Relaxed point defects in Ga9As8N (P1)

Each is one defect in a periodic cell, named by the atoms that it adds and removes. Nearby atoms may have rearranged, and its site needn't be the most stable one. Unless it was free, the lattice is the bulk crystal's, which may come from another functional.

One interstitial As atom (As49Ga54N6, charge -2, atomic moments summing to 0.6 μB), loosely relaxed in r2SCAN:
109
Lattice="-5.2371 -8.9148 0.0012 -12.2388 8.9132 0.0002 0.8324 3.7727 -14.6659" pbc="T T T"
Ga -3.264 -1.393 -14.588
Ga 0.81 3.756 -14.64
Ga -6.962 7.705 -14.639
As -5.287 -2.857 -14.383
As -8.928 6.241 -14.407
Ga -9.036 -0.172 -14
As -9.558 2.229 -13.992
Ga -12.455 8.778 -13.981
As -0.956 2.216 -13.87
As -6.97 4.617 -13.74
Ga -4.745 5.661 -13.428
N -5.344 7.591 -13.358
Ga -13.278 5.536 -13.274
N -13.939 7.443 -13.298
Ga -14.086 1.563 -12.758
As -14.982 3.815 -12.823
Ga -5.346 1.181 -12.646
As -7.216 -0.273 -12.297
As -10.653 8.878 -12.257
Ga -6.169 -2.456 -12.153
Ga -9.674 6.667 -12.192
As -5.701 3.448 -12.1
Ga -10.486 2.859 -11.812
Ga -1.899 2.853 -11.711
As -11.451 5.107 -11.697
As -2.858 5.099 -11.732
Ga -11.259 -0.962 -11.492
Ga -2.405 -1.055 -11.427
As -12.247 1.271 -11.203
As -3.458 1.109 -11.116
As -7.806 6.435 -10.657
As -4.316 -2.432 -10.612
Ga -15.834 4.199 -10.577
Ga -7.033 4.156 -10.279
Ga -7.944 0.406 -10.082
As -8.871 2.647 -9.977
As -0.146 2.7 -9.999
Ga -11.469 9.367 -10.032
As -9.724 -1.125 -9.56
Ga -12.241 5.515 -9.456
As -13.152 7.741 -9.469
Ga -8.782 -3.352 -9.444
Ga -13.113 1.763 -8.964
Ga -4.345 1.757 -8.92
As -14.043 4 -8.918
As -5.233 4.01 -8.676
Ga -5.236 -1.929 -8.397
As -6.181 0.286 -8.417
Ga -8.701 6.946 -8.433
As -9.676 9.167 -8.394
Ga -6.133 -5.71 -7.752
As -7.013 -3.464 -7.784
As -10.482 5.404 -7.817
Ga -9.66 3.141 -7.733
Ga -10.564 -0.617 -7.316
Ga -1.799 -0.624 -7.219
As -11.467 1.62 -7.204
As -2.64 1.626 -7.219
Ga -14.893 4.541 -6.677
As -7.049 6.738 -6.659
As -3.588 -2.147 -6.644
Ga -6.082 4.522 -6.486
Ga -15.749 0.748 -6.154
Ga -7.014 0.772 -6.189
As -4.404 -5.904 -6.061
As -7.916 3.023 -6.04
As -8.816 -0.727 -5.657
Ga -11.359 5.937 -5.617
Ga -7.846 -2.947 -5.537
As -12.288 8.162 -5.512
Ga -3.461 2.092 -4.992
Ga -12.346 2.175 -4.998
As -13.153 4.435 -4.976
As -4.298 4.369 -4.855
As -5.291 0.599 -4.502
Ga -13.071 -1.652 -4.413
Ga -4.442 -1.658 -4.388
As -14.077 0.546 -4.414
Ga -5.267 -5.301 -3.831
Ga -8.809 3.626 -3.835
As -9.756 5.846 -3.826
As -6.29 -3.113 -3.682
Ga -9.521 -0.059 -3.404
As -1.723 1.962 -3.292
As -10.622 2.123 -3.346
Ga -0.721 -0.3 -3.142
As -11.213 -1.766 -2.817
As -2.61 -1.834 -2.778
Ga -10.26 -4.065 -2.561
Ga -13.855 4.839 -2.623
Ga -6.484 1.089 -2.432
N -8.013 0.023 -2.338
Ga -15.204 0.777 -2.223
As -15.698 3.214 -2.217
As -6.979 3.447 -2.215
N -11.494 8.361 -1.767
Ga -10.951 6.331 -1.669
Ga -7.427 -3.032 -1.346
Ga -11.611 2.997 -1.27
Ga -8.081 -6.219 -1.228
N -12.429 4.854 -1.216
N -8.918 -4.417 -1.114
As -4.586 1.006 -0.806
As -13.236 1.118 -0.769
Ga -3.684 -1.257 -0.671
Ga -12.298 -1.141 -0.728
Ga -8.224 -0.86 -0.691
As -8.87 6.175 -0.276
As -5.248 -3.057 -0.131

One interstitial Ga atom (As48Ga55N6, charge +3), loosely relaxed in r2SCAN:
109
Lattice="-5.2371 -8.9148 0.0012 -12.2388 8.9132 0.0002 0.8324 3.7727 -14.6659" pbc="T T T"
As -8.805 6.139 -14.451
As -5.29 -2.801 -14.416
Ga -8.838 -0.275 -14.016
Ga -12.469 8.803 -14.039
As -9.619 2.185 -13.875
As -0.927 2.238 -13.9
Ga -10.587 4.518 -13.86
N -5.223 7.522 -13.35
N -14.037 7.574 -13.368
Ga -4.554 5.582 -13.298
Ga -13.423 5.676 -13.29
As -14.987 3.845 -12.853
Ga -5.327 1.552 -12.764
As -6.215 3.83 -12.823
Ga -14.088 1.595 -12.745
As -7.097 -0.086 -12.298
As -10.652 8.888 -12.325
Ga -6.136 -2.33 -12.199
Ga -9.615 6.734 -12.119
Ga -1.819 2.886 -11.719
As -2.752 5.14 -11.695
As -11.523 5.216 -11.658
Ga -10.546 2.822 -11.58
Ga -11.172 -0.956 -11.474
Ga -2.512 -0.938 -11.493
As -12.285 1.233 -11.177
As -3.522 1.266 -11.187
As -4.316 -2.399 -10.635
Ga -15.826 4.231 -10.588
Ga -7.051 4.225 -10.568
As -7.772 6.516 -10.626
Ga -7.919 0.413 -10.057
Ga -11.436 9.351 -10.055
As -8.788 2.686 -9.953
As -0.097 2.685 -10.009
Ga -8.758 -3.34 -9.453
As -9.68 -1.111 -9.515
As -13.207 7.811 -9.545
Ga -12.325 5.591 -9.299
Ga -13.098 1.748 -8.916
Ga -4.359 1.762 -8.946
As -14.039 3.976 -8.924
As -5.267 4.003 -8.918
Ga -5.209 -1.946 -8.401
As -6.16 0.271 -8.393
Ga -8.694 6.979 -8.398
As -9.67 9.175 -8.394
Ga -6.133 -5.751 -7.76
As -6.981 -3.5 -7.832
As -10.458 5.411 -7.815
Ga -9.637 3.149 -7.714
Ga -10.508 -0.622 -7.229
Ga -1.784 -0.615 -7.24
As -11.415 1.6 -7.197
As -2.673 1.614 -7.227
As -3.517 -2.193 -6.689
Ga -14.841 4.488 -6.654
Ga -6.089 4.482 -6.662
As -7.008 6.715 -6.686
Ga -15.756 0.732 -6.159
Ga -6.996 0.729 -6.157
As -4.383 -5.925 -6.08
As -7.87 2.987 -6.066
Ga -7.837 -3.029 -5.617
Ga -11.351 5.915 -5.613
As -8.75 -0.786 -5.522
As -12.277 8.14 -5.521
Ga -3.496 2.048 -4.982
Ga -12.246 2.077 -4.964
As -13.072 4.344 -4.963
As -4.329 4.321 -4.959
Ga -13.092 -1.712 -4.468
Ga -4.36 -1.708 -4.463
As -14.046 0.5 -4.434
As -5.309 0.506 -4.438
Ga -5.237 -5.392 -3.859
Ga -8.74 3.559 -3.859
As -6.218 -3.174 -3.839
As -9.729 5.767 -3.834
As -10.449 1.943 -3.328
As -1.728 1.936 -3.319
Ga -9.381 -0.32 -3.17
Ga -0.734 -0.339 -3.174
As -11.237 -1.897 -2.859
As -2.577 -1.884 -2.802
Ga -13.798 4.799 -2.659
Ga -10.263 -4.17 -2.633
Ga -15.302 0.74 -2.343
Ga -6.401 0.756 -2.253
As -15.66 3.204 -2.213
As -6.943 3.199 -2.234
N -7.916 -0.593 -1.803
N -11.486 8.332 -1.79
Ga -7.373 -2.655 -1.702
Ga -10.942 6.309 -1.726
Ga -11.491 3.019 -1.395
Ga -7.991 -6.037 -1.302
N -8.833 -4.17 -1.22
N -12.362 4.814 -1.241
Ga -12.354 -1.354 -0.827
As -4.474 1.107 -0.762
As -13.227 1.213 -0.793
Ga -3.607 -1.178 -0.727
As -5.344 -2.825 -0.251
As -8.899 6.045 -0.228
Ga -4.208 -5.037 -0.006
Ga -8.606 -0.059 -0.028
Ga -0.018 0.013 -0.014
Ga -7.545 3.927 -0.011

One interstitial Ga atom (As48Ga55N6, charge +1), loosely relaxed in r2SCAN:
109
Lattice="-5.2371 -8.9148 0.0012 -12.2388 8.9132 0.0002 0.8324 3.7727 -14.6659" pbc="T T T"
Ga -6.839 7.624 -14.653
Ga -16.607 3.77 -14.601
Ga -7.905 3.768 -14.647
As -5.273 -2.808 -14.406
As -8.77 6.104 -14.401
Ga -8.949 -0.156 -13.992
Ga -12.433 8.764 -14.024
As -9.653 2.208 -13.89
As -0.911 2.217 -13.897
N -14.008 7.52 -13.405
Ga -13.32 5.609 -13.297
Ga -4.591 5.6 -13.288
N -5.269 7.514 -13.35
Ga -14.059 1.555 -12.758
Ga -5.354 1.556 -12.764
As -14.944 3.827 -12.808
As -6.233 3.826 -12.838
As -7.116 -0.1 -12.317
As -10.598 8.826 -12.34
Ga -6.138 -2.321 -12.195
Ga -9.635 6.593 -12.195
Ga -10.551 2.869 -11.722
Ga -1.826 2.882 -11.726
As -11.48 5.122 -11.718
As -2.755 5.138 -11.709
Ga -2.497 -0.964 -11.559
Ga -11.22 -0.971 -11.484
As -12.252 1.241 -11.182
As -3.522 1.242 -11.209
As -4.302 -2.406 -10.644
Ga -15.799 4.224 -10.569
Ga -7.074 4.209 -10.587
As -7.808 6.498 -10.637
Ga -7.928 0.416 -10.08
Ga -11.403 9.363 -10.117
As -8.828 2.668 -10.009
As -0.092 2.686 -10.021
As -13.145 7.769 -9.689
Ga -8.764 -3.334 -9.468
As -9.692 -1.112 -9.527
Ga -12.242 5.538 -9.478
Ga -4.367 1.758 -8.972
Ga -13.095 1.755 -8.945
As -14.008 4 -8.916
As -5.275 4.003 -8.932
Ga -5.208 -1.936 -8.421
As -6.169 0.272 -8.396
Ga -8.716 6.981 -8.421
As -9.679 9.189 -8.408
Ga -6.121 -5.747 -7.777
As -6.982 -3.496 -7.839
Ga -9.64 3.15 -7.771
As -10.476 5.412 -7.839
Ga -1.702 -0.643 -7.469
Ga -10.517 -0.611 -7.246
As -11.421 1.613 -7.211
As -2.675 1.626 -7.227
As -3.508 -2.19 -6.682
Ga -14.81 4.483 -6.654
Ga -6.151 4.513 -6.706
As -7.042 6.75 -6.694
Ga -15.703 0.77 -6.157
Ga -7.013 0.751 -6.165
As -4.387 -5.904 -6.08
As -7.901 3.005 -6.081
Ga -7.89 -2.991 -5.656
Ga -11.32 5.869 -5.618
As -12.218 8.126 -5.562
As -8.77 -0.753 -5.519
Ga -12.219 2.06 -4.956
Ga -3.576 2.224 -4.953
As -4.433 4.444 -4.963
Ga -2.51 -0.195 -4.946
As -13.059 4.332 -4.947
Ga -4.524 -1.828 -4.394
Ga -13.084 -1.695 -4.447
As -14.041 0.52 -4.41
As -5.345 0.512 -4.405
Ga -5.227 -5.382 -3.849
As -6.373 -3.236 -3.801
Ga -8.739 3.557 -3.847
As -9.723 5.771 -3.82
As -10.45 1.951 -3.293
As -1.727 1.96 -3.277
Ga -9.415 -0.319 -3.145
Ga -0.547 -0.361 -3.04
As -11.285 -1.855 -2.785
As -2.559 -1.914 -2.772
Ga -10.303 -4.108 -2.589
Ga -13.742 4.759 -2.619
Ga -15.127 0.78 -2.202
Ga -6.464 0.78 -2.211
As -15.659 3.219 -2.244
As -6.94 3.226 -2.227
N -7.961 -0.574 -1.758
N -11.358 8.327 -1.677
Ga -7.438 -2.621 -1.637
Ga -10.855 6.265 -1.638
Ga -11.479 2.903 -1.269
Ga -8.016 -6 -1.243
N -8.861 -4.153 -1.19
N -12.318 4.757 -1.208
As -4.493 1.122 -0.753
Ga -12.33 -1.167 -0.714
Ga -3.61 -1.153 -0.699
As -13.19 1.123 -0.739
As -5.345 -2.825 -0.254
As -8.805 6.076 -0.234
Ga -4.181 -5.051 -0.031

One interstitial Ga atom (As48Ga55N6, charge +2, atomic moments summing to 0.7 μB), relaxed in r2SCAN:
109
Lattice="-5.2371 -8.9148 0.0012 -12.2388 8.9132 0.0002 0.8324 3.7727 -14.6659" pbc="T T T"
As -5.288 -2.808 -14.414
As -8.745 6.171 -14.428
Ga -8.853 -0.24 -14.024
Ga -12.463 8.792 -14.032
As -9.639 2.18 -13.886
As -0.928 2.231 -13.899
Ga -10.577 4.541 -13.882
N -5.215 7.523 -13.35
N -14.028 7.555 -13.37
Ga -13.401 5.649 -13.294
Ga -4.556 5.587 -13.296
Ga -5.325 1.549 -12.763
As -14.987 3.836 -12.849
As -6.207 3.826 -12.823
Ga -14.085 1.585 -12.749
As -7.095 -0.088 -12.304
As -10.647 8.874 -12.32
Ga -6.132 -2.326 -12.197
Ga -9.604 6.713 -12.124
Ga -1.819 2.886 -11.719
As -2.748 5.141 -11.697
Ga -10.552 2.825 -11.591
As -11.512 5.194 -11.635
Ga -11.173 -0.962 -11.479
Ga -2.5 -0.944 -11.495
As -12.281 1.224 -11.176
As -3.518 1.262 -11.186
As -4.307 -2.404 -10.637
Ga -15.819 4.225 -10.585
Ga -7.059 4.222 -10.575
As -7.769 6.516 -10.614
Ga -7.913 0.411 -10.062
Ga -11.438 9.35 -10.061
As -8.794 2.676 -9.955
As -0.097 2.685 -10.009
Ga -8.758 -3.342 -9.455
As -9.678 -1.112 -9.517
As -13.211 7.819 -9.534
Ga -12.318 5.602 -9.325
Ga -13.099 1.749 -8.923
Ga -4.356 1.762 -8.945
As -14.032 3.981 -8.922
As -5.272 4.002 -8.924
Ga -5.201 -1.946 -8.404
As -6.157 0.268 -8.393
Ga -8.696 6.98 -8.395
As -9.675 9.179 -8.395
Ga -6.134 -5.75 -7.762
As -6.979 -3.497 -7.835
As -10.463 5.414 -7.816
Ga -9.638 3.151 -7.719
Ga -10.51 -0.618 -7.235
Ga -1.782 -0.611 -7.237
As -11.419 1.603 -7.196
As -2.673 1.615 -7.22
As -3.515 -2.194 -6.685
Ga -14.84 4.484 -6.657
Ga -6.09 4.485 -6.665
As -7.01 6.72 -6.686
Ga -15.755 0.732 -6.16
Ga -6.998 0.733 -6.158
As -4.388 -5.924 -6.082
As -7.875 2.992 -6.066
Ga -7.841 -3.015 -5.624
Ga -11.345 5.909 -5.613
As -8.759 -0.775 -5.522
As -12.276 8.136 -5.52
Ga -12.248 2.071 -4.956
Ga -3.5 2.059 -4.98
As -13.072 4.341 -4.96
As -4.326 4.332 -4.969
Ga -13.091 -1.707 -4.465
Ga -4.363 -1.705 -4.461
As -14.058 0.503 -4.434
As -5.311 0.511 -4.437
Ga -5.245 -5.378 -3.862
As -6.227 -3.164 -3.844
Ga -8.733 3.558 -3.849
As -9.729 5.766 -3.83
As -10.449 1.944 -3.314
As -1.731 1.94 -3.319
Ga -9.39 -0.323 -3.162
Ga -0.735 -0.337 -3.173
As -11.243 -1.903 -2.854
As -2.576 -1.886 -2.803
Ga -13.801 4.79 -2.654
Ga -10.251 -4.161 -2.643
Ga -15.299 0.746 -2.32
Ga -6.409 0.772 -2.251
As -15.68 3.213 -2.23
As -6.924 3.218 -2.236
N -7.917 -0.587 -1.8
N -11.498 8.328 -1.792
Ga -7.374 -2.649 -1.702
Ga -10.94 6.303 -1.713
Ga -11.489 2.994 -1.36
Ga -7.992 -6.035 -1.298
N -8.825 -4.17 -1.225
N -12.363 4.799 -1.236
Ga -12.38 -1.314 -0.836
As -4.474 1.105 -0.76
As -13.268 1.165 -0.825
Ga -3.609 -1.182 -0.727
As -5.343 -2.832 -0.252
As -8.893 6.055 -0.238
Ga -4.201 -5.047 -0.01
Ga -8.622 -0.042 -0.02
Ga -0.017 0.003 -0.01
Ga -7.56 3.917 -0.001

N in place of one Ga atom (As48Ga53N7, charge +2), relaxed in r2SCAN:
108
Lattice="-5.2371 -8.9148 0.0012 -12.2388 8.9132 0.0002 0.8324 3.7727 -14.6659" pbc="T T T"
Ga -4.415 -5.107 -14.652
As -5.274 -2.762 -14.441
As -8.788 6.111 -14.407
Ga -8.95 -0.144 -14.02
Ga -12.452 8.791 -14
As -9.666 2.224 -13.904
As -0.932 2.245 -13.902
N -14.008 7.534 -13.374
N -5.291 7.523 -13.37
Ga -13.321 5.622 -13.26
Ga -4.598 5.613 -13.304
As -14.966 3.83 -12.861
Ga -14.115 1.545 -12.836
Ga -5.361 1.566 -12.754
As -6.243 3.836 -12.843
As -7.143 -0.061 -12.302
As -10.618 8.805 -12.33
Ga -6.147 -2.288 -12.209
Ga -9.63 6.579 -12.185
Ga -10.568 2.877 -11.724
Ga -1.832 2.89 -11.725
As -2.753 5.15 -11.728
As -11.479 5.14 -11.633
Ga -11.235 -0.978 -11.482
Ga -2.506 -0.955 -11.521
As -12.277 1.232 -11.26
As -3.524 1.25 -11.198
As -4.312 -2.414 -10.661
Ga -15.83 4.209 -10.624
Ga -7.055 4.186 -10.566
As -7.836 6.46 -10.586
Ga -11.431 9.331 -10.093
Ga -7.947 0.457 -10.04
As -8.882 2.73 -9.963
As -0.092 2.666 -10.025
As -13.206 7.798 -9.564
Ga -8.751 -3.349 -9.473
As -9.688 -1.119 -9.532
Ga -12.318 5.584 -9.384
Ga -13.099 1.737 -9.005
As -14.037 3.966 -8.961
Ga -4.295 1.715 -8.924
As -5.237 3.964 -8.919
Ga -5.222 -1.966 -8.439
As -6.151 0.261 -8.393
As -9.669 9.173 -8.419
Ga -8.746 6.959 -8.333
Ga -6.073 -5.773 -7.762
As -6.975 -3.533 -7.837
Ga -9.668 3.165 -7.674
As -10.616 5.456 -7.539
Ga -1.747 -0.747 -7.269
Ga -10.499 -0.63 -7.253
As -2.579 1.536 -7.174
As -11.435 1.585 -7.246
As -3.553 -2.237 -6.692
Ga -14.777 4.483 -6.705
Ga -6.066 4.466 -6.67
As -6.996 6.705 -6.698
Ga -15.675 0.637 -6.157
Ga -6.988 0.71 -6.16
As -7.864 2.979 -6.081
As -4.324 -5.987 -6.049
Ga -7.833 -3.02 -5.63
N -11.345 5.909 -5.588
As -8.763 -0.785 -5.529
As -12.133 7.83 -5.538
Ga -3.476 2.047 -4.97
Ga -12.156 2.139 -5
As -4.313 4.324 -4.96
As -12.86 4.557 -5.025
Ga -4.36 -1.706 -4.456
Ga -13.108 -1.645 -4.522
As -5.306 0.509 -4.434
As -14.013 0.596 -4.407
As -9.942 5.83 -4.023
Ga -5.224 -5.361 -3.858
Ga -8.788 3.587 -3.915
As -6.229 -3.158 -3.834
As -1.678 1.913 -3.337
As -10.461 1.97 -3.287
Ga -9.439 -0.328 -3.176
Ga -0.655 -0.368 -3.143
As -11.325 -1.879 -2.822
As -2.563 -1.842 -2.792
Ga -10.281 -4.124 -2.644
Ga -13.738 4.871 -2.617
Ga -6.48 0.795 -2.277
As -15.625 3.26 -2.282
As -6.975 3.263 -2.279
Ga -15.164 0.806 -2.208
N -7.973 -0.567 -1.793
N -11.447 8.371 -1.763
Ga -7.41 -2.619 -1.683
Ga -10.969 6.331 -1.686
Ga -8.01 -6.011 -1.295
Ga -11.507 2.931 -1.264
N -8.849 -4.148 -1.231
N -12.339 4.798 -1.204
As -4.521 1.148 -0.785
Ga -12.336 -1.152 -0.739
Ga -3.631 -1.136 -0.717
As -13.207 1.137 -0.723
As -8.847 6.087 -0.357
As -5.349 -2.806 -0.248
Ga -4.156 -5.014 -0.032
Ga -8.739 -0.002 -0.008
Ga -7.685 3.852 -0.02

N in place of one Ga atom (As48Ga53N7, charge -2), loosely relaxed in r2SCAN:
108
Lattice="-5.2371 -8.9148 0.0012 -12.2388 8.9132 0.0002 0.8324 3.7727 -14.6659" pbc="T T T"
Ga -6.914 7.593 -14.657
Ga -7.843 3.695 -14.586
Ga 0.725 3.796 -14.614
Ga -3.387 -1.299 -14.528
As -5.357 -2.779 -14.403
As -8.729 5.953 -14.286
Ga -8.972 -0.163 -13.975
As -0.81 2.016 -13.929
As -9.658 2.196 -13.858
Ga -4.61 5.592 -13.272
N -5.309 7.504 -13.343
Ga -13.475 5.584 -13.176
N -14.363 7.271 -13.138
As -15.023 3.73 -12.821
As -6.194 3.762 -12.781
Ga -14.222 1.43 -12.7
Ga -5.309 1.506 -12.712
As -10.81 8.795 -12.472
As -7.127 -0.111 -12.297
Ga -6.177 -2.35 -12.166
Ga -9.707 6.68 -12.156
Ga -1.766 2.832 -11.849
Ga -10.598 2.881 -11.699
As -11.52 5.134 -11.705
As -2.783 5.09 -11.694
Ga -11.256 -0.972 -11.472
Ga -2.607 -1.058 -11.393
As -12.291 1.236 -11.208
As -3.489 1.227 -11.158
Ga -15.865 4.164 -10.588
Ga -7.092 4.205 -10.565
As -7.836 6.484 -10.626
As -4.414 -2.472 -10.533
Ga -11.408 9.282 -10.187
Ga -7.934 0.419 -10.066
As -0.131 2.617 -10.013
As -8.855 2.669 -9.993
Ga -8.786 -3.357 -9.459
As -9.699 -1.118 -9.527
Ga -12.286 5.57 -9.465
As -13.205 7.793 -9.513
Ga -13.119 1.741 -8.959
Ga -4.358 1.761 -8.947
As -14.037 3.986 -8.946
As -5.302 3.994 -8.893
As -6.181 0.276 -8.372
Ga -8.714 6.991 -8.407
As -9.705 9.186 -8.403
Ga -5.272 -1.968 -8.343
Ga -6.138 -5.772 -7.772
As -7.033 -3.526 -7.795
Ga -9.648 3.179 -7.751
As -10.495 5.434 -7.836
Ga -10.501 -0.596 -7.251
Ga -1.777 -0.61 -7.25
As -11.427 1.627 -7.212
As -2.693 1.617 -7.189
As -3.533 -2.175 -6.662
Ga -14.837 4.499 -6.701
As -7.006 6.755 -6.695
Ga -6.119 4.503 -6.637
Ga -15.726 0.768 -6.159
As -4.39 -5.892 -6.064
Ga -7.018 0.78 -6.143
As -7.932 3.031 -6.034
Ga -7.855 -3.007 -5.589
Ga -11.334 5.972 -5.63
As -8.758 -0.766 -5.514
As -12.275 8.199 -5.51
Ga -12.232 2.097 -4.957
Ga -3.514 2.108 -4.952
As -13.062 4.38 -5.013
As -4.362 4.37 -4.921
Ga -13.027 -1.627 -4.468
Ga -4.365 -1.633 -4.44
As -14.046 0.572 -4.409
As -5.338 0.567 -4.411
As -9.666 5.873 -3.888
Ga -5.213 -5.306 -3.821
As -6.226 -3.105 -3.807
Ga -8.763 3.613 -3.779
As -10.439 1.913 -3.3
As -1.746 2.046 -3.286
Ga -0.693 -0.181 -3.158
Ga -9.389 -0.336 -3.135
As -11.286 -1.839 -2.752
As -2.573 -1.719 -2.791
Ga -13.869 4.954 -2.777
Ga -10.299 -4.101 -2.59
Ga -6.443 0.775 -2.203
Ga -15.166 0.964 -2.234
As -6.944 3.231 -2.206
As -15.661 3.367 -2.154
Ga -10.722 6.736 -1.817
N -11.446 8.605 -1.806
N -7.936 -0.585 -1.744
N -12.131 5.217 -1.688
Ga -7.381 -2.628 -1.624
Ga -8.06 -6.002 -1.238
N -8.869 -4.137 -1.182
Ga -11.442 2.401 -1.146
N -11.509 4.355 -1.024
As -4.507 1.105 -0.73
Ga -12.386 -1.263 -0.646
Ga -3.524 -1.16 -0.603
As -13.327 0.983 -0.626
As -5.317 -2.819 -0.217
As -8.903 6.064 -0.213

N in place of one Ga atom (As48Ga53N7, charge -4), loosely relaxed in r2SCAN:
108
Lattice="-5.2371 -8.9148 0.0012 -12.2388 8.9132 0.0002 0.8324 3.7727 -14.6659" pbc="T T T"
Ga -6.898 7.619 -14.659
Ga -7.812 3.658 -14.6
Ga 0.732 3.766 -14.609
Ga -3.38 -1.329 -14.533
As -5.36 -2.794 -14.397
As -8.639 5.902 -14.304
Ga -8.966 -0.161 -13.98
As -0.847 2.042 -13.877
As -9.655 2.193 -13.863
Ga -4.611 5.602 -13.266
N -5.298 7.513 -13.341
Ga -13.461 5.541 -13.209
As -10.989 8.616 -13.199
N -14.373 7.223 -13.133
As -15.024 3.68 -12.822
As -6.184 3.756 -12.77
Ga -5.289 1.502 -12.695
Ga -9.151 10.211 -12.715
As -7.123 -0.103 -12.294
Ga -9.762 6.703 -12.275
Ga -6.169 -2.342 -12.158
Ga -1.761 2.873 -11.796
Ga -10.645 2.862 -11.71
As -11.525 5.125 -11.701
As -2.792 5.119 -11.677
Ga -11.281 -0.952 -11.48
Ga -2.554 -1.078 -11.378
As -12.371 1.227 -11.231
As -3.466 1.22 -11.152
As -7.91 6.537 -10.667
Ga -15.88 4.154 -10.594
Ga -7.146 4.245 -10.586
As -4.397 -2.468 -10.536
Ga -11.2 9.267 -10.533
Ga -7.946 0.422 -10.066
As -0.102 2.57 -10.008
As -8.883 2.669 -10
As -13.097 7.865 -9.567
As -9.72 -1.109 -9.523
Ga -12.3 5.602 -9.468
Ga -8.792 -3.34 -9.444
Ga -4.359 1.771 -8.957
Ga -13.138 1.726 -8.941
As -14.033 3.994 -8.945
As -5.328 4.011 -8.913
As -6.179 0.276 -8.378
Ga -8.738 7.039 -8.405
As -9.757 9.212 -8.407
Ga -5.261 -1.97 -8.347
Ga -6.106 -5.782 -7.788
As -7.023 -3.528 -7.792
As -10.502 5.449 -7.836
Ga -9.655 3.195 -7.75
Ga -1.73 -0.617 -7.306
Ga -10.506 -0.576 -7.239
As -11.432 1.648 -7.195
As -2.675 1.613 -7.208
As -3.507 -2.169 -6.68
Ga -14.813 4.496 -6.68
As -7.009 6.764 -6.707
Ga -6.113 4.516 -6.644
As -4.374 -5.901 -6.054
Ga -15.687 0.754 -6.139
Ga -7.011 0.782 -6.147
As -7.919 3.033 -6.047
Ga -7.843 -2.999 -5.588
Ga -11.333 5.949 -5.61
As -8.756 -0.757 -5.505
As -12.259 8.193 -5.51
Ga -3.483 2.106 -4.965
Ga -12.237 2.125 -4.931
As -13.08 4.402 -4.931
As -4.347 4.368 -4.93
Ga -13.034 -1.638 -4.467
Ga -4.336 -1.627 -4.455
As -14.032 0.57 -4.367
As -5.322 0.571 -4.419
As -9.662 5.859 -3.867
Ga -5.17 -5.304 -3.802
As -6.204 -3.104 -3.813
Ga -8.759 3.613 -3.799
As -10.443 1.948 -3.271
As -1.718 2.044 -3.285
Ga -9.398 -0.315 -3.126
Ga -0.675 -0.21 -3.145
As -11.278 -1.841 -2.757
As -2.578 -1.723 -2.784
Ga -10.29 -4.101 -2.597
Ga -13.75 4.998 -2.578
Ga -6.443 0.783 -2.212
Ga -15.153 0.922 -2.181
As -6.939 3.24 -2.216
As -15.616 3.358 -2.14
N -7.92 -0.6 -1.762
Ga -10.842 6.584 -1.781
N -11.439 8.554 -1.785
Ga -7.368 -2.637 -1.636
N -12.293 5.348 -1.374
Ga -8.051 -6.014 -1.243
N -8.859 -4.146 -1.186
Ga -11.352 2.605 -1.086
Ga -12.392 -1.25 -0.652
As -4.513 1.105 -0.727
Ga -3.527 -1.161 -0.602
As -13.241 1.026 -0.649
N -11.794 4.365 -0.516
As -5.316 -2.83 -0.209
As -8.889 6.064 -0.222
